Relaxed structures from a DFT study of interstitial H near the interface of amorphous Al2O3 on amorphous In3GaZn2O8

They can include metastable forms and reference structures, such as a clean host or a free molecule. Learned potentials proposed many of the starting structures, and made any amorphous part.

A periodic cell (Al104Ga20HIn60O316Zn40, charge -1), relaxed in HSE06:
541
Lattice="11 11 0 -11 11 0 0 0 26.1985" pbc="T T T"
O -3.451 9.457 0.239
O 7.538 9.469 0.245
O 0.335 10.061 0.196
O 0.329 21.055 0.204
In -2.749 3.51 0.409
In -2.761 14.52 0.388
O -5.465 7.178 0.618
O 5.529 7.188 0.605
In 2.592 3.738 0.663
In 2.581 14.742 0.663
Zn -4.055 11.223 0.784
Zn 6.923 11.226 0.807
Zn -7.395 11.323 0.77
Zn 3.602 11.337 0.766
O -1.735 5.148 1.027
O -1.762 16.164 1.017
Ga -5.259 16.305 1.037
Ga -5.251 5.295 1.053
In 3.463 7.464 1.099
O 1.314 7.712 1.129
In -1.608 9.078 1.08
O -5.002 14.182 1.123
O 5.998 14.188 1.145
In 3.461 18.453 1.086
O 1.306 18.699 1.127
In -1.62 20.085 1.083
O 3.875 5.215 1.417
In 0.121 6 1.418
O 3.877 16.209 1.415
In 0.096 16.997 1.411
Zn 0.068 2.396 1.622
Zn 0.053 13.376 1.61
O -1.805 2.246 1.723
O -7.725 9.657 1.744
O 3.276 9.67 1.743
O -1.823 13.243 1.691
Zn -9.662 9.701 1.949
Zn 1.337 9.719 1.947
O -7.69 13.015 1.917
O 3.306 13.023 1.923
O 1.071 3.953 2.269
O 1.046 14.94 2.262
O -1.495 7.464 2.389
O -5.118 11.112 2.408
O 5.863 11.125 2.437
O -1.552 18.479 2.397
O -2.119 10.478 2.581
O 8.866 10.488 2.59
O -10.12 11.781 2.586
O 0.869 11.769 2.584
O -4.437 5.663 2.743
Zn -2.496 5.699 2.737
O -4.479 16.659 2.747
Zn -2.538 16.71 2.722
In -5.62 13.103 2.759
In 5.364 13.125 2.786
O -7.104 7.247 3.136
O 3.934 7.259 3.148
Zn 4.161 5.141 3.425
Zn 4.127 16.176 3.428
Ga -0.668 11.053 3.543
Ga 10.342 11.069 3.51
Ga -8.627 12.519 3.49
Ga 2.355 12.515 3.481
Zn -2.122 13.685 3.528
Zn -2.106 2.684 3.562
O 0.617 6.479 3.603
In -6.741 9.405 3.586
O 0.276 9.418 3.64
In 4.277 9.435 3.574
O 0.557 17.468 3.586
O 0.251 20.414 3.621
O -1.52 4.467 4.033
O -3.827 12.932 3.953
O 7.168 12.948 3.957
O -1.57 15.473 4.007
Ga -0.753 7.708 4.101
In -3.734 10.68 4.147
Ga -0.808 18.704 4.106
O -4.852 8.908 4.177
O 6.15 8.927 4.195
In 7.276 10.692 4.179
O -6.249 14.463 4.166
O 4.757 14.518 4.187
In 0.692 4.414 4.309
Zn 2.36 7.071 4.317
O -7.452 11.317 4.287
O 3.541 11.332 4.293
In 0.643 15.399 4.301
Zn 2.297 18.075 4.284
O -0.963 1.442 4.637
In -4.524 6.883 4.577
In 6.435 6.897 4.589
O -0.947 12.479 4.615
O 2.715 5.234 4.845
O 2.649 16.242 4.821
O 1.786 2.554 4.899
O 1.785 13.559 4.886
O -2.418 7.131 4.974
O -2.465 18.114 4.997
O -8.07 8.669 5.216
O 2.97 8.683 5.237
Zn 1.216 9.469 5.393
Zn 1.173 20.454 5.379
O 8.824 10.145 5.627
O -2.137 10.172 5.561
In -4.701 13.852 5.619
In 6.333 13.877 5.629
O -4.08 4.98 5.676
O -4.158 15.97 5.669
O -0.127 8.075 5.886
O -0.166 19.056 5.871
O -4.634 11.471 5.992
Zn 4.354 11.494 6.05
O 6.373 11.483 6.018
In -2.055 15.952 6.046
In -1.987 4.926 6.08
Zn -6.661 11.472 6.054
O -5.856 6.867 6.19
In 3.131 14.875 6.214
In 3.103 3.868 6.28
O 0.168 4.848 6.278
O 5.187 6.938 6.277
O 0.087 15.816 6.265
Zn 1.159 1.571 6.544
In -1.844 12.043 6.486
In 9.185 12.007 6.531
Zn 1.173 12.591 6.536
O -6.49 13.359 6.624
O 4.529 13.38 6.603
O -2.87 2.916 6.761
In -2.075 8.384 6.802
O -2.9 13.928 6.759
O -9.891 10.632 6.851
O 1.166 10.652 6.867
In -2.103 19.379 6.864
Zn 0.37 17.526 7.046
Zn 0.404 6.559 7.079
In -7.116 8.175 7.098
In 3.916 8.257 7.133
Zn -5.108 5.464 7.295
Zn -5.149 16.443 7.307
O -0.401 2.079 7.494
O -0.398 13.026 7.497
O -1.61 6.383 7.638
O -6.654 10.208 7.569
O 4.338 10.288 7.61
O -1.666 17.371 7.63
O 2.132 2.77 7.792
O 2.131 13.829 7.759
O 1.788 18.671 7.818
O 1.796 7.769 7.866
O -3.798 8.682 7.874
O 7.194 8.735 8
In -4.535 10.702 7.985
In 6.472 10.751 8.033
O 4.185 15.697 8.041
O 4.157 4.69 8.068
Ga 0.929 9.472 8.225
Ga 0.955 20.415 8.196
O -2.632 11.541 8.4
O 8.395 11.548 8.459
In -7.013 13.433 8.734
In 4.019 13.528 8.692
O -0.817 9.133 8.785
O -0.787 20.053 8.756
O -4.148 4.829 8.895
O -5.048 12.663 8.948
O 5.971 12.717 8.941
In -3.243 13.752 8.863
In 7.795 13.776 8.861
O -4.199 15.788 8.917
O -6.537 7.87 9.134
In 0.351 13.995 9.118
In 0.398 2.914 9.18
O 4.395 8.027 9.218
Zn -2.387 16.562 9.244
Zn -2.326 5.568 9.26
O -9.058 9.504 9.729
O -1.584 14.817 9.734
O -1.551 3.807 9.75
Zn 2.245 7.538 9.814
In -4.431 8.046 9.762
O 1.834 9.653 9.83
In -6.981 10.004 9.832
Zn 2.183 18.485 9.822
In 6.551 8.138 9.898
In 3.969 10.097 9.854
In 4.765 5.212 10.026
O -7.703 11.934 9.995
O 3.289 12.057 9.973
In 4.731 16.274 9.999
O -4.855 10.071 10.101
O 6.07 10.169 10.197
In -1.761 11.097 10.215
O 0.018 1.179 10.32
Ga -0.89 8.076 10.348
In 9.293 11.139 10.282
O -0.125 12.291 10.344
Ga -0.911 19.039 10.334
O 1.771 3.847 10.406
O -2.514 7.18 10.405
O 1.739 14.787 10.418
O -2.544 18.148 10.408
O 0.496 6.961 10.65
Zn 1.539 11.446 10.665
O -6.433 14.258 10.701
O 4.568 14.305 10.685
O 0.449 17.894 10.678
Zn -9.376 11.254 10.924
Zn -5.088 12.623 10.937
O -3.047 12.687 10.905
Zn 5.937 12.702 10.936
O 7.964 12.716 10.924
O 3.173 6.357 11.021
O -5.035 6.495 11.122
O 5.968 6.482 11.145
O 3.144 17.333 11.05
O -1.193 9.524 11.539
O -1.339 20.464 11.513
Ga 2.944 2.96 11.606
Ga 2.947 13.845 11.556
In -1.846 3.051 11.929
In 1.353 5.41 11.867
In -1.803 13.975 11.911
In 1.361 16.347 11.903
O -7.141 9.491 11.972
O 3.708 9.535 12.012
H -9.803 10.091 12.105
Zn -3.228 6.497 12.193
Zn -3.181 17.397 12.175
In -6.532 7.464 12.31
In 4.453 7.469 12.291
O 2.094 12.369 12.302
O -8.814 12.523 12.388
O -0.192 4.052 12.453
O -0.208 15.024 12.518
O -3.081 4.617 12.668
O 6.199 8.546 12.714
O -5.594 12.158 12.7
O 5.345 12.237 12.69
O -3.05 15.547 12.701
O 2.927 4.324 12.833
O -4.74 8.441 12.8
Zn -5.479 10.256 12.833
Zn 5.511 10.342 12.761
O 2.875 15.151 12.849
O -0.981 1.469 13.291
Ga -1.084 8.983 13.327
O -0.972 12.415 13.331
Ga -1.127 19.95 13.299
In -8.698 9.479 13.503
O -2.357 18.561 13.543
Ga 0.848 1.488 13.595
O -2.274 7.583 13.557
Ga 0.852 12.46 13.614
In 2.471 9.453 13.67
O 0.619 8.418 13.774
O 0.513 19.348 13.843
O 0.829 5.724 14.024
O 3.407 7.538 14.021
O 3.316 18.556 13.971
O 0.879 16.656 14.095
Al -0.07 4.257 14.181
Ga -5.098 12.971 14.229
Ga 5.9 13.038 14.219
Al -0.049 15.208 14.248
Al -3.518 4.234 14.327
O -5.368 14.82 14.276
O 5.658 14.881 14.278
Al -3.57 15.177 14.334
Zn 3.821 4.466 14.426
Zn 3.826 15.475 14.386
O -3.299 13.402 14.504
O 7.705 13.434 14.461
In -3.856 8.511 14.647
In 7.098 8.542 14.597
O -9.718 11.022 14.594
O 1.368 10.971 14.568
O 0.932 2.938 14.745
O -4.632 10.464 14.705
O 6.32 10.48 14.678
O 9.363 9.943 14.811
O 0.954 13.871 14.778
O -1.582 9.946 14.856
Al 0.724 7.123 14.986
Al 0.702 18.08 15.025
O -1.561 4.498 15.113
In -1.839 12.088 15.241
In 9.157 12.093 15.195
O -1.5 15.427 15.26
O -3.738 5.71 15.403
O -3.732 16.639 15.422
O -7.983 9.41 15.656
O 3.058 9.382 15.744
Al -7.412 7.679 15.804
O 4.041 5.779 15.94
O -0.805 7.278 15.915
Al 3.631 7.635 15.864
O 5.252 12.586 15.947
O 4.025 16.8 15.884
O -0.838 18.246 15.938
Al -2.045 5.995 15.991
O -5.401 7.7 15.961
O 5.616 7.679 15.955
O -5.75 12.562 15.964
Al -2.059 16.965 16.035
O 1.913 6.886 16.233
Al -9.199 10.554 16.229
O 3.012 3.539 16.286
Al -1.247 8.984 16.343
Al 1.825 10.537 16.27
Al -4.844 11.062 16.324
Al 6.147 11.076 16.302
O 3.019 14.545 16.299
O 1.905 17.907 16.264
Al -1.258 19.98 16.296
Al -5.27 5.885 16.414
Al 5.748 5.863 16.44
Al 1.207 2.655 16.493
Al 1.244 13.648 16.546
O 8.051 8.502 16.626
O -0.626 2.088 16.68
Al 2.369 5.202 16.72
O -2.936 8.48 16.659
O -0.594 13.055 16.722
Al 2.381 16.215 16.701
O -3.16 11.403 16.812
O 7.827 11.431 16.783
O 0.288 9.743 16.944
O 2.087 12.147 16.886
O -8.962 12.164 16.898
O 0.261 20.744 16.928
Al -6.465 13.87 16.968
Al 4.542 13.884 16.966
O 0.664 15.337 17.044
O 0.652 4.33 17.059
O 5.712 15.213 17.241
Al -1.225 14.627 17.31
O -5.288 15.191 17.265
Al -1.239 3.611 17.373
O -5.515 9.862 17.419
O 5.488 9.861 17.401
Al -4.497 8.286 17.51
Al 6.522 8.292 17.499
O -2.118 5.2 17.577
O -2.123 16.205 17.637
O -2.963 13.913 17.796
O 8.023 13.923 17.821
O -7.164 7.779 17.865
O 3.843 7.765 17.879
O -4.405 6.43 17.984
O -4.402 17.432 17.985
Al -3.754 4.494 18.12
Al -3.75 15.462 18.139
O -8.429 10.284 18.22
O 2.584 10.275 18.238
Al -6.942 9.426 18.344
Al 4.077 9.42 18.346
Al -3.089 12.266 18.345
Al 7.908 12.264 18.334
O 2.534 5.323 18.47
O -6.814 13.052 18.466
O 4.206 13.056 18.465
O 2.543 16.325 18.456
Al 0.829 9.647 18.68
Al -8.476 12.157 18.713
Al 2.548 12.153 18.715
Al 0.813 20.651 18.656
O 1.418 2.6 18.836
O 1.431 13.595 18.779
Al 2.679 17.993 18.935
Al 2.689 6.986 18.96
Al 1.08 4.395 19.081
O -0.796 14.528 19.143
Al 1.081 15.401 19.058
O -0.815 3.523 19.175
O 1.309 8.027 19.171
O 6.463 11.645 19.163
O -4.541 11.656 19.165
O 1.306 19.039 19.164
O -4.211 8.569 19.261
O 6.794 8.573 19.255
O -0.863 9.127 19.271
O -0.869 20.129 19.272
O -1.686 11.925 19.369
O 9.313 11.925 19.362
O 0.035 16.796 19.444
Al -0.128 1.886 19.542
O 0.022 5.787 19.452
Al -0.124 12.888 19.505
O -10.24 11.232 19.564
O 0.767 11.236 19.555
Al -3.813 6.842 19.705
Al -3.812 17.843 19.703
O -3.53 4.785 19.878
Al -1.588 5.075 19.937
Al -0.359 7.471 19.91
O -3.539 15.77 19.887
Al -1.582 16.075 19.897
Al -0.36 18.477 19.903
O -2.099 6.846 20.035
Al -5.946 12.587 19.973
Al 5.069 12.587 19.973
O -2.099 17.843 20.025
O -6.5 9.408 20.138
O 4.509 9.406 20.141
Al -4.65 10.039 20.28
Al 6.358 10.039 20.283
Al -1.538 10.394 20.255
Al 9.466 10.395 20.256
O -7.677 11.924 20.41
O 3.336 11.926 20.406
O 3.404 17.821 20.538
O 3.407 6.819 20.56
O 1.806 4.354 20.917
O -5.095 6.436 20.887
O 5.907 6.437 20.887
O 1.816 15.341 20.89
O -5.119 13.877 20.978
O 5.894 13.88 20.977
O -3.052 10.245 21.052
O 7.953 10.252 21.057
O 0.418 1.929 21.285
Al -6.207 7.814 21.283
Al 4.802 7.815 21.297
O 0.427 12.938 21.254
Al -4.885 15.677 21.325
Al 6.113 15.681 21.328
O -5.456 11.412 21.378
O 5.553 11.415 21.382
O 2.055 9.862 21.545
Al -7.232 10.527 21.473
Al 3.77 10.526 21.475
Al -10.068 11.216 21.457
Al 0.929 11.227 21.456
O -1.188 4.666 21.62
O 0.125 7.465 21.623
O -8.942 9.854 21.557
O -1.192 15.67 21.595
Al 2.915 16.531 21.627
O 0.118 18.47 21.618
Al 2.916 5.534 21.654
O -0.613 10.44 21.733
O 10.387 10.439 21.738
O -4.873 8.839 21.96
O 6.138 8.842 21.964
Al 1.344 3.127 22.092
Al 1.345 14.132 22.077
O 4.329 4.607 22.223
O 4.331 15.613 22.213
Al -4.514 12.717 22.302
Al 6.49 12.725 22.306
Al 1.672 8.188 22.386
Al 1.669 19.177 22.383
Al 0.081 5.782 22.51
Al 0.069 16.784 22.489
O -7.409 8.276 22.585
O 3.593 8.304 22.585
Al -3.479 9.611 22.637
Al 7.529 9.619 22.643
O -2.855 13.324 22.684
O 8.148 13.327 22.697
O -3.846 4.881 22.839
O 1.851 6.338 22.808
O -3.847 15.88 22.836
O 1.844 17.323 22.784
Al -2.194 4.142 22.984
O -8.272 13.437 23.019
O 2.731 13.455 23.013
Al -2.193 15.146 22.965
O 0.603 4.072 23.337
O -7.047 10.937 23.284
O 3.957 10.952 23.282
O 0.59 15.068 23.32
Al -0.593 10.009 23.419
O -10.011 11.43 23.438
O 0.995 11.452 23.422
Al -0.582 21.016 23.426
O -2.065 8.917 23.452
O -4.005 11.104 23.548
Al -6.884 14.416 23.517
Al 4.118 14.432 23.519
O -2.059 19.927 23.459
O 7.002 11.115 23.557
O -1.233 5.908 23.742
O -5.442 13.403 23.686
O 5.559 13.414 23.69
O -1.241 16.91 23.728
O 0.711 8.835 23.854
Al -8.379 11.872 23.878
Al 2.626 11.892 23.871
O 0.706 19.819 23.857
O -6.038 6.438 24.115
O 4.968 6.463 24.087
Al -4.489 5.77 24.247
Al -6.9 7.908 24.211
Al 4.101 7.927 24.212
Al -2.461 12.543 24.246
Al -4.488 16.783 24.235
Al -5.615 10.806 24.327
Al 5.386 10.825 24.332
Al 8.53 12.533 24.258
Al -1.801 7.399 24.4
Al -1.799 18.402 24.395
O -1.195 11.332 24.548
O -1.674 3.375 24.606
O 9.804 11.333 24.562
O -1.678 14.375 24.592
O -3.49 7.128 24.835
O -5.657 9.105 24.808
O 5.342 9.123 24.808
O -3.491 18.142 24.827
Al 0.063 3.826 24.973
Al 0.061 14.823 24.959
O 2.779 8.057 25.346
Al 0.513 11.59 25.338
O -7.009 14.385 25.301
O 3.988 14.392 25.305
O 2.774 19.047 25.344
Al 0.51 0.589 25.354
O 2.332 11.613 25.544
O -4.42 4.627 25.596
Al 0.979 8.414 25.614
O -8.671 11.605 25.552
O -3.558 12.793 25.629
O 7.444 12.797 25.647
Al -5.338 13.566 25.584
Al 5.669 13.589 25.593
O -4.422 15.651 25.592
Al 0.972 19.404 25.616
O -0.78 7.785 25.773
Al -4.498 8.217 25.817
Al 6.501 8.228 25.81
O -5.83 11.753 25.816
O 5.172 11.768 25.823
O 0.424 13.302 25.845
O -0.788 18.78 25.78
O 0.428 2.304 25.857
O 1.02 4.914 25.98
O 1.007 15.913 25.973
